Relaxed crystal structures

In2Te2S (Imm2), relaxed in HSEsol:
{"group": "Imm2", "cell": {"a": 4.338, "b": 12.608, "c": 5.924}, "sites": [["In", "4d", 0, 0.1513, 0], ["Te", "4d", 0, 0.3523, 0.1963], ["S", "2a", 0, 0, 0.2461]]}

In31AsTe32S16 (Cm), relaxed in HSEsol:
{"group": "Cm", "cell": {"a": 23.637, "b": 17.3, "c": 17.23, "beta": 132.89}, "sites": [["In", "2a", 0, 0, 0], ["In", "2a", 0.088, 0, 0.6885], ["In", "2a", 0.2386, 0, 0.9905], ["In", "2a", 0.3356, 0, 0.6861], ["In", "2a", 0.484, 0, 0.9885], ["In", "2a", 0.5864, 0, 0.6898], ["In", "2a", 0.738, 0, 0.9917], ["In", "4b", 0.0872, 0.25, 0.6882], ["In", "4b", 0.1069, 0.3781, 0.4837], ["In", "4b", 0.1145, 0.1258, 0.4902], ["In", "4b", 0.2112, 0.3757, 0.1898], ["In", "4b", 0.2161, 0.126, 0.1918], ["In", "4b", 0.2379, 0.2506, 0.9902], ["In", "4b", 0.3364, 0.2539, 0.6898], ["In", "4b", 0.3632, 0.126, 0.4924], ["In", "4b", 0.3638, 0.3777, 0.4937], ["In", "4b", 0.4597, 0.1254, 0.1876], ["In", "4b", 0.4616, 0.3745, 0.188], ["In", "4b", 0.4902, 0.2498, 0.993], ["As", "2a", 0.8385, 0, 0.6891], ["Te", "2a", 0.0408, 0, 0.194], ["Te", "2a", 0.1877, 0, 0.4848], ["Te", "2a", 0.2926, 0, 0.1937], ["Te", "2a", 0.4371, 0, 0.4892], ["Te", "2a", 0.5375, 0, 0.1907], ["Te", "2a", 0.6706, 0, 0.4635], ["Te", "2a", 0.7897, 0, 0.1933], ["Te", "2a", 0.9389, 0, 0.4872], ["Te", "4b", 0.0402, 0.2505, 0.1933], ["Te", "4b", 0.0624, 0.3763, 0.988], ["Te", "4b", 0.0674, 0.1272, 0.9902], ["Te", "4b", 0.1624, 0.3758, 0.6883], ["Te", "4b", 0.1653, 0.1254, 0.6916], ["Te", "4b", 0.1879, 0.2531, 0.4889], ["Te", "4b", 0.291, 0.2528, 0.1928], ["Te", "4b", 0.3118, 0.1256, 0.9853], ["Te", "4b", 0.3126, 0.3759, 0.9866], ["Te", "4b", 0.4141, 0.1272, 0.6934], ["Te", "4b", 0.4192, 0.38, 0.699], ["Te", "4b", 0.437, 0.2517, 0.489], ["S", "2a", 0.1016, 0, 0.84], ["S", "2a", 0.3477, 0, 0.8359], ["S", "2a", 0.6011, 0, 0.842], ["S", "2a", 0.8633, 0, 0.8384], ["S", "4b", 0.101, 0.2506, 0.8398], ["S", "4b", 0.2267, 0.1257, 0.3405], ["S", "4b", 0.2269, 0.3761, 0.3432], ["S", "4b", 0.3532, 0.2548, 0.8437], ["S", "4b", 0.4699, 0.1352, 0.3356], ["S", "4b", 0.4774, 0.3767, 0.3412]]}

YIn31Te32S16 (Cm), relaxed in HSEsol:
{"group": "Cm", "cell": {"a": 23.65, "b": 17.385, "c": 17.29, "beta": 133.06}, "sites": [["Y", "2a", 0, 0, 0], ["In", "2a", 0.0983, 0, 0.7065], ["In", "2a", 0.25, 0, 0.0087], ["In", "2a", 0.3496, 0, 0.707], ["In", "2a", 0.5003, 0, 0.0083], ["In", "2a", 0.599, 0, 0.7066], ["In", "2a", 0.7505, 0, 0.0085], ["In", "2a", 0.8405, 0, 0.6926], ["In", "4b", 0.0005, 0.2518, 0.0099], ["In", "4b", 0.0973, 0.2494, 0.7047], ["In", "4b", 0.1232, 0.3743, 0.5073], ["In", "4b", 0.1257, 0.1249, 0.5096], ["In", "4b", 0.2248, 0.3749, 0.2064], ["In", "4b", 0.228, 0.1263, 0.21], ["In", "4b", 0.2502, 0.2506, 0.0068], ["In", "4b", 0.3488, 0.2503, 0.7068], ["In", "4b", 0.3749, 0.375, 0.5083], ["In", "4b", 0.3756, 0.1248, 0.5104], ["In", "4b", 0.4734, 0.1249, 0.2062], ["In", "4b", 0.4737, 0.3744, 0.2077], ["Te", "2a", 0.048, 0, 0.5061], ["Te", "2a", 0.1574, 0, 0.2159], ["Te", "2a", 0.2974, 0, 0.506], ["Te", "2a", 0.3992, 0, 0.2098], ["Te", "2a", 0.5466, 0, 0.5049], ["Te", "2a", 0.6496, 0, 0.2079], ["Te", "2a", 0.7926, 0, 0.495], ["Te", "2a", 0.8994, 0, 0.2101], ["Te", "4b", 0.024, 0.1249, 0.7099], ["Te", "4b", 0.0251, 0.3751, 0.7109], ["Te", "4b", 0.0463, 0.249, 0.5038], ["Te", "4b", 0.1507, 0.2501, 0.2103], ["Te", "4b", 0.1728, 0.3749, 0.005], ["Te", "4b", 0.1738, 0.1255, 0.007], ["Te", "4b", 0.2729, 0.3751, 0.7076], ["Te", "4b", 0.2752, 0.1249, 0.7106], ["Te", "4b", 0.2976, 0.25, 0.5059], ["Te", "4b", 0.3985, 0.2493, 0.2094], ["Te", "4b", 0.4208, 0.3704, 0.0063], ["Te", "4b", 0.4223, 0.124, 0.0054], ["S", "2a", 0.2355, 0, 0.8571], ["S", "2a", 0.4866, 0, 0.8575], ["S", "2a", 0.7362, 0, 0.8571], ["S", "2a", 0.9782, 0, 0.8373], ["S", "4b", 0.1104, 0.3749, 0.3571], ["S", "4b", 0.111, 0.1248, 0.3576], ["S", "4b", 0.2346, 0.2494, 0.8544], ["S", "4b", 0.3617, 0.3747, 0.3576], ["S", "4b", 0.3647, 0.1283, 0.3617], ["S", "4b", 0.4859, 0.252, 0.8582]]}

In31PTe32S16 (Cm), relaxed in HSEsol:
{"group": "Cm", "cell": {"a": 23.632, "b": 17.263, "c": 17.224, "beta": 132.81}, "sites": [["In", "2a", 0, 0, 0], ["In", "2a", 0.0849, 0, 0.6877], ["In", "2a", 0.2358, 0, 0.9897], ["In", "2a", 0.3316, 0, 0.6837], ["In", "2a", 0.4784, 0, 0.9854], ["In", "2a", 0.5828, 0, 0.6891], ["In", "2a", 0.7345, 0, 0.991], ["In", "4b", 0.0836, 0.2498, 0.687], ["In", "4b", 0.1025, 0.3797, 0.481], ["In", "4b", 0.1114, 0.126, 0.4888], ["In", "4b", 0.2071, 0.376, 0.1883], ["In", "4b", 0.2142, 0.1262, 0.1917], ["In", "4b", 0.2344, 0.2504, 0.989], ["In", "4b", 0.3324, 0.2559, 0.6895], ["In", "4b", 0.3593, 0.1265, 0.4917], ["In", "4b", 0.3591, 0.3797, 0.4927], ["In", "4b", 0.4565, 0.1251, 0.1868], ["In", "4b", 0.458, 0.3741, 0.1865], ["In", "4b", 0.4878, 0.2498, 0.9928], ["P", "2a", 0.8393, 0, 0.6924], ["Te", "2a", 0.0364, 0, 0.1908], ["Te", "2a", 0.1842, 0, 0.4825], ["Te", "2a", 0.2905, 0, 0.1932], ["Te", "2a", 0.4334, 0, 0.489], ["Te", "2a", 0.5339, 0, 0.1883], ["Te", "2a", 0.6652, 0, 0.4585], ["Te", "2a", 0.7864, 0, 0.1925], ["Te", "2a", 0.9357, 0, 0.4863], ["Te", "4b", 0.0373, 0.2505, 0.1927], ["Te", "4b", 0.0588, 0.3768, 0.9864], ["Te", "4b", 0.0661, 0.128, 0.9897], ["Te", "4b", 0.158, 0.3759, 0.686], ["Te", "4b", 0.1619, 0.1254, 0.69], ["Te", "4b", 0.1848, 0.254, 0.4885], ["Te", "4b", 0.288, 0.2538, 0.1919], ["Te", "4b", 0.3089, 0.1258, 0.9843], ["Te", "4b", 0.3092, 0.376, 0.9855], ["Te", "4b", 0.4101, 0.1286, 0.6924], ["Te", "4b", 0.4144, 0.3854, 0.6989], ["Te", "4b", 0.4328, 0.2532, 0.4893], ["S", "2a", 0.0989, 0, 0.8396], ["S", "2a", 0.3425, 0, 0.8323], ["S", "2a", 0.5976, 0, 0.8415], ["S", "2a", 0.8636, 0, 0.8316], ["S", "4b", 0.0976, 0.2502, 0.8388], ["S", "4b", 0.2232, 0.1259, 0.339], ["S", "4b", 0.2226, 0.3768, 0.3417], ["S", "4b", 0.3509, 0.257, 0.8448], ["S", "4b", 0.4659, 0.1371, 0.3339], ["S", "4b", 0.4744, 0.3776, 0.3401]]}

BiIn31Te32S16 (Cm), relaxed in HSEsol:
{"group": "Cm", "cell": {"a": 23.632, "b": 17.364, "c": 17.28, "beta": 132.95}, "sites": [["Bi", "2a", 0, 0, 0], ["In", "2a", 0.0962, 0, 0.7041], ["In", "2a", 0.2476, 0, 0.0061], ["In", "2a", 0.3482, 0, 0.7055], ["In", "2a", 0.4979, 0, 0.0062], ["In", "2a", 0.5968, 0, 0.7047], ["In", "2a", 0.7472, 0, 0.0065], ["In", "2a", 0.8355, 0, 0.6876], ["In", "4b", 0.0957, 0.2489, 0.7034], ["In", "4b", 0.1197, 0.3742, 0.5041], ["In", "4b", 0.123, 0.1246, 0.5059], ["In", "4b", 0.2213, 0.3744, 0.2043], ["In", "4b", 0.2269, 0.1246, 0.2102], ["In", "4b", 0.2471, 0.25, 0.0057], ["In", "4b", 0.3458, 0.2505, 0.7036], ["In", "4b", 0.3724, 0.3752, 0.5057], ["In", "4b", 0.3747, 0.1255, 0.5087], ["In", "4b", 0.4704, 0.375, 0.2033], ["In", "4b", 0.4708, 0.1249, 0.2031], ["In", "4b", 0.4976, 0.2496, 0.0069], ["Te", "2a", 0.0452, 0, 0.5033], ["Te", "2a", 0.1623, 0, 0.2285], ["Te", "2a", 0.2971, 0, 0.5051], ["Te", "2a", 0.3966, 0, 0.207], ["Te", "2a", 0.5433, 0, 0.5024], ["Te", "2a", 0.6463, 0, 0.2058], ["Te", "2a", 0.7892, 0, 0.4908], ["Te", "2a", 0.8965, 0, 0.2072], ["Te", "4b", 0.0213, 0.1244, 0.7075], ["Te", "4b", 0.0233, 0.3747, 0.7095], ["Te", "4b", 0.0438, 0.2483, 0.502], ["Te", "4b", 0.1472, 0.2488, 0.2071], ["Te", "4b", 0.1697, 0.3748, 0.0031], ["Te", "4b", 0.1713, 0.1245, 0.0063], ["Te", "4b", 0.2691, 0.3749, 0.7042], ["Te", "4b", 0.2721, 0.1248, 0.707], ["Te", "4b", 0.2953, 0.2499, 0.5033], ["Te", "4b", 0.3962, 0.2496, 0.2066], ["Te", "4b", 0.4142, 0.3712, 0.9992], ["Te", "4b", 0.4197, 0.1246, 0.0024], ["S", "2a", 0.2332, 0, 0.8546], ["S", "2a", 0.4849, 0, 0.8561], ["S", "2a", 0.7338, 0, 0.8556], ["S", "2a", 0.9731, 0, 0.8291], ["S", "4b", 0.1075, 0.1248, 0.3532], ["S", "4b", 0.1076, 0.3747, 0.3544], ["S", "4b", 0.2328, 0.2486, 0.8543], ["S", "4b", 0.3583, 0.3748, 0.3542], ["S", "4b", 0.3638, 0.1318, 0.3601], ["S", "4b", 0.4827, 0.2532, 0.8548]]}

ScIn31Te32S16 (Cm), relaxed in HSEsol:
{"group": "Cm", "cell": {"a": 23.633, "b": 17.366, "c": 17.258, "beta": 133.09}, "sites": [["Sc", "2a", 0, 0, 0], ["In", "2a", 0.0986, 0, 0.6999], ["In", "2a", 0.2504, 0, 0.0022], ["In", "2a", 0.3491, 0, 0.7], ["In", "2a", 0.5004, 0, 0.0025], ["In", "2a", 0.5988, 0, 0.6999], ["In", "2a", 0.7503, 0, 0.0019], ["In", "2a", 0.844, 0, 0.6953], ["In", "4b", 0.0007, 0.2506, 0.0022], ["In", "4b", 0.098, 0.2498, 0.6993], ["In", "4b", 0.1239, 0.3745, 0.5016], ["In", "4b", 0.1253, 0.1249, 0.5026], ["In", "4b", 0.2245, 0.3751, 0.2004], ["In", "4b", 0.2256, 0.1257, 0.2014], ["In", "4b", 0.2506, 0.2505, 0.0015], ["In", "4b", 0.3483, 0.2498, 0.6995], ["In", "4b", 0.3751, 0.1247, 0.5029], ["In", "4b", 0.3753, 0.3749, 0.5029], ["In", "4b", 0.4739, 0.1252, 0.1999], ["In", "4b", 0.474, 0.3752, 0.2004], ["Te", "2a", 0.0472, 0, 0.4985], ["Te", "2a", 0.1518, 0, 0.203], ["Te", "2a", 0.2965, 0, 0.4982], ["Te", "2a", 0.3998, 0, 0.2035], ["Te", "2a", 0.5466, 0, 0.4981], ["Te", "2a", 0.6498, 0, 0.2035], ["Te", "2a", 0.7961, 0, 0.4965], ["Te", "2a", 0.8995, 0, 0.2037], ["Te", "4b", 0.0246, 0.1248, 0.7045], ["Te", "4b", 0.0247, 0.3752, 0.7041], ["Te", "4b", 0.0463, 0.2493, 0.4978], ["Te", "4b", 0.1501, 0.2502, 0.2037], ["Te", "4b", 0.1734, 0.1255, 0.9994], ["Te", "4b", 0.1727, 0.375, 0.9988], ["Te", "4b", 0.2733, 0.3742, 0.703], ["Te", "4b", 0.2748, 0.1248, 0.7041], ["Te", "4b", 0.2969, 0.25, 0.4983], ["Te", "4b", 0.3995, 0.2501, 0.2035], ["Te", "4b", 0.4224, 0.125, 0.9985], ["Te", "4b", 0.4237, 0.3746, 0.9999], ["S", "2a", 0.236, 0, 0.8504], ["S", "2a", 0.4864, 0, 0.8511], ["S", "2a", 0.7362, 0, 0.8503], ["S", "2a", 0.9814, 0, 0.8491], ["S", "4b", 0.1114, 0.1248, 0.3512], ["S", "4b", 0.1111, 0.3749, 0.3511], ["S", "4b", 0.2355, 0.2504, 0.8491], ["S", "4b", 0.3617, 0.3755, 0.3517], ["S", "4b", 0.3627, 0.1268, 0.3527], ["S", "4b", 0.4857, 0.2505, 0.8499]]}

In32Te31SeS16 (Cm), relaxed in HSEsol:
{"group": "Cm", "cell": {"a": 23.614, "b": 17.321, "c": 17.23, "beta": 133.1}, "sites": [["In", "2a", 0, 0, 0], ["In", "2a", 0.0972, 0, 0.6952], ["In", "2a", 0.2489, 0, 0.9978], ["In", "2a", 0.3483, 0, 0.6885], ["In", "2a", 0.498, 0, 0.9942], ["In", "2a", 0.5985, 0, 0.6957], ["In", "2a", 0.7492, 0, 0.9976], ["In", "2a", 0.8485, 0, 0.6965], ["In", "4b", 0.0972, 0.2499, 0.6948], ["In", "4b", 0.1238, 0.1247, 0.4967], ["In", "4b", 0.1241, 0.375, 0.4972], ["In", "4b", 0.2226, 0.1241, 0.1967], ["In", "4b", 0.2225, 0.3749, 0.1949], ["In", "4b", 0.249, 0.2495, 0.9975], ["In", "4b", 0.3479, 0.2501, 0.6953], ["In", "4b", 0.374, 0.1212, 0.5001], ["In", "4b", 0.3735, 0.3739, 0.4973], ["In", "4b", 0.4723, 0.3749, 0.195], ["In", "4b", 0.4729, 0.1248, 0.1944], ["In", "4b", 0.4991, 0.2502, 0.9975], ["Te", "2a", 0.0456, 0, 0.4935], ["Te", "2a", 0.1489, 0, 0.2029], ["Te", "2a", 0.3989, 0, 0.1991], ["Te", "2a", 0.5461, 0, 0.4936], ["Te", "2a", 0.6474, 0, 0.1971], ["Te", "2a", 0.7961, 0, 0.4941], ["Te", "2a", 0.8983, 0, 0.1994], ["Te", "4b", 0.023, 0.1252, 0.6992], ["Te", "4b", 0.0242, 0.3755, 0.7004], ["Te", "4b", 0.046, 0.2499, 0.4934], ["Te", "4b", 0.1484, 0.25, 0.1994], ["Te", "4b", 0.1711, 0.1248, 0.9948], ["Te", "4b", 0.171, 0.3748, 0.9934], ["Te", "4b", 0.2744, 0.1228, 0.6965], ["Te", "4b", 0.2735, 0.3748, 0.6992], ["Te", "4b", 0.2956, 0.2477, 0.4934], ["Te", "4b", 0.3986, 0.2494, 0.1991], ["Te", "4b", 0.4205, 0.1249, 0.9922], ["Te", "4b", 0.4205, 0.3749, 0.9932], ["Se", "2a", 0.308, 0, 0.5046], ["S", "2a", 0.2346, 0, 0.8459], ["S", "2a", 0.4852, 0, 0.8434], ["S", "2a", 0.7359, 0, 0.8465], ["S", "2a", 0.9859, 0, 0.848], ["S", "4b", 0.1098, 0.1244, 0.3451], ["S", "4b", 0.1104, 0.3749, 0.3457], ["S", "4b", 0.2347, 0.2492, 0.8455], ["S", "4b", 0.3599, 0.1216, 0.3484], ["S", "4b", 0.3599, 0.3747, 0.346], ["S", "4b", 0.4853, 0.2502, 0.8459]]}

In31SbTe32S16 (Cm), relaxed in HSEsol:
{"group": "Cm", "cell": {"a": 23.432, "b": 17.322, "c": 17.214, "beta": 132.44}, "sites": [["In", "2a", 0, 0, 0], ["In", "2a", 0.0771, 0, 0.6735], ["In", "2a", 0.2272, 0, 0.9742], ["In", "2a", 0.3249, 0, 0.6706], ["In", "2a", 0.4724, 0, 0.968], ["In", "2a", 0.5781, 0, 0.6737], ["In", "2a", 0.7278, 0, 0.9753], ["In", "4b", 0.0788, 0.2506, 0.6728], ["In", "4b", 0.0973, 0.3795, 0.4635], ["In", "4b", 0.1024, 0.1253, 0.4726], ["In", "4b", 0.2011, 0.3758, 0.1743], ["In", "4b", 0.2082, 0.1269, 0.1781], ["In", "4b", 0.2274, 0.2513, 0.9746], ["In", "4b", 0.3244, 0.2502, 0.6745], ["In", "4b", 0.3511, 0.3781, 0.4791], ["In", "4b", 0.3534, 0.1254, 0.4775], ["In", "4b", 0.4483, 0.1254, 0.1692], ["In", "4b", 0.4514, 0.3753, 0.1725], ["In", "4b", 0.4805, 0.2505, 0.9771], ["Sb", "2a", 0.8125, 0, 0.6828], ["Te", "2a", 0.037, 0, 0.1905], ["Te", "2a", 0.1784, 0, 0.471], ["Te", "2a", 0.2835, 0, 0.1781], ["Te", "2a", 0.4286, 0, 0.4744], ["Te", "2a", 0.5245, 0, 0.1678], ["Te", "2a", 0.6583, 0, 0.4345], ["Te", "2a", 0.7797, 0, 0.1769], ["Te", "2a", 0.9274, 0, 0.4738], ["Te", "4b", 0.0296, 0.2502, 0.1764], ["Te", "4b", 0.0534, 0.3757, 0.9721], ["Te", "4b", 0.0603, 0.1271, 0.9771], ["Te", "4b", 0.1538, 0.3766, 0.669], ["Te", "4b", 0.155, 0.1245, 0.6745], ["Te", "4b", 0.1779, 0.2512, 0.4726], ["Te", "4b", 0.2824, 0.2537, 0.178], ["Te", "4b", 0.3006, 0.1257, 0.9685], ["Te", "4b", 0.303, 0.3758, 0.971], ["Te", "4b", 0.3996, 0.3829, 0.6804], ["Te", "4b", 0.4045, 0.1264, 0.6781], ["Te", "4b", 0.4273, 0.2529, 0.4767], ["S", "2a", 0.0901, 0, 0.8242], ["S", "2a", 0.3359, 0, 0.819], ["S", "2a", 0.591, 0, 0.8243], ["S", "2a", 0.8621, 0, 0.8603], ["S", "4b", 0.0906, 0.2527, 0.8226], ["S", "4b", 0.2149, 0.3747, 0.3262], ["S", "4b", 0.2171, 0.1251, 0.3255], ["S", "4b", 0.343, 0.2529, 0.8298], ["S", "4b", 0.4599, 0.1339, 0.3186], ["S", "4b", 0.4654, 0.3764, 0.3244]]}
